Relaxed structures: Cu(111) on SnO(001) (litharge structure)

The metal film is strained to fit the substrate, and the learned potential PET-MAD placed it. DFT then relaxed the substrate's upper half and the film's two nearest planes, with the rest of the film rigid.

The substrate's slab alone (24 O and 24 Sn atoms), relaxed in r2SCAN+rVV10:
48
Lattice="-7.5857 0 0 -3.7928 -11.3785 0 0 0 26.8886" pbc="T T F"
Sn -7.586 -9.482 5.5
Sn -3.793 -9.482 5.5
Sn -7.586 -5.69 5.5
Sn -3.793 -5.69 5.5
Sn -7.586 -1.897 5.5
Sn -3.793 -1.897 5.5
O -9.482 -9.482 6.658
O -5.689 -9.482 6.658
O -7.586 -7.586 6.658
O -3.793 -7.586 6.658
O -5.689 -5.69 6.658
O -1.897 -5.69 6.658
O -7.586 -3.793 6.658
O -3.793 -3.793 6.658
O -5.689 -1.897 6.658
O -1.896 -1.897 6.658
O -3.793 0 6.658
O 0 0 6.658
Sn -9.482 -7.586 7.811
Sn -5.689 -7.586 7.811
Sn -5.689 -3.793 7.811
Sn -1.896 -3.793 7.811
Sn -5.689 0 7.811
Sn -1.896 0 7.811
Sn -7.586 -9.482 10.278
Sn -3.793 -9.482 10.278
Sn -7.586 -5.689 10.278
Sn -3.793 -5.689 10.278
Sn -7.586 -1.896 10.278
Sn -3.793 -1.896 10.278
O -9.482 -9.483 11.431
O -5.689 -9.483 11.431
O -7.586 -7.586 11.431
O -3.793 -7.586 11.431
O -5.689 -5.69 11.431
O -1.897 -5.69 11.431
O -7.586 -3.793 11.431
O -3.793 -3.793 11.431
O -5.689 -1.897 11.431
O -1.897 -1.897 11.431
O -3.793 -0.001 11.431
O 0 -0.001 11.431
Sn -9.482 -7.586 12.588
Sn -5.69 -7.586 12.588
Sn -5.69 -3.793 12.588
Sn -1.897 -3.793 12.588
Sn -5.69 -0.001 12.588
Sn -1.897 -0.001 12.588

The strained film alone (60 Cu atoms), relaxed in r2SCAN+rVV10:
60
Lattice="-7.5857 0 0 -3.7928 -11.3785 0 0 0 26.8886" pbc="T T F"
Cu -9.896 -11.279 14.944
Cu -7.367 -11.279 14.944
Cu -4.839 -11.279 14.944
Cu -8.632 -9.003 14.944
Cu -6.103 -9.003 14.944
Cu -3.574 -9.003 14.944
Cu -7.367 -6.727 14.944
Cu -4.839 -6.727 14.944
Cu -2.31 -6.727 14.944
Cu -8.632 -4.452 14.944
Cu -6.103 -4.452 14.944
Cu -3.574 -4.452 14.944
Cu -7.367 -2.176 14.944
Cu -4.839 -2.176 14.944
Cu -2.31 -2.176 14.944
Cu -9.897 -9.791 16.945
Cu -7.368 -9.791 16.945
Cu -4.84 -9.791 16.945
Cu -8.632 -7.515 16.945
Cu -6.104 -7.515 16.945
Cu -3.575 -7.515 16.945
Cu -7.368 -5.239 16.945
Cu -4.84 -5.239 16.945
Cu -2.311 -5.239 16.945
Cu -6.104 -2.964 16.945
Cu -3.575 -2.964 16.945
Cu -1.047 -2.964 16.945
Cu -7.368 -0.688 16.945
Cu -4.84 -0.688 16.945
Cu -2.311 -0.688 16.945
Cu -8.633 -10.576 18.962
Cu -6.104 -10.576 18.962
Cu -3.576 -10.576 18.962
Cu -9.897 -8.301 18.962
Cu -7.369 -8.301 18.962
Cu -4.84 -8.301 18.962
Cu -8.633 -6.025 18.962
Cu -6.104 -6.025 18.962
Cu -3.576 -6.025 18.962
Cu -7.369 -3.749 18.962
Cu -4.84 -3.749 18.962
Cu -2.311 -3.749 18.962
Cu -6.104 -1.473 18.962
Cu -3.576 -1.473 18.962
Cu -1.047 -1.473 18.962
Cu -9.897 -11.335 21.018
Cu -7.369 -11.335 21.018
Cu -4.84 -11.335 21.018
Cu -8.633 -9.059 21.018
Cu -6.104 -9.059 21.018
Cu -3.576 -9.059 21.018
Cu -7.369 -6.783 21.018
Cu -4.84 -6.783 21.018
Cu -2.311 -6.783 21.018
Cu -8.633 -4.508 21.018
Cu -6.104 -4.508 21.018
Cu -3.576 -4.508 21.018
Cu -7.369 -2.232 21.018
Cu -4.84 -2.232 21.018
Cu -2.311 -2.232 21.018
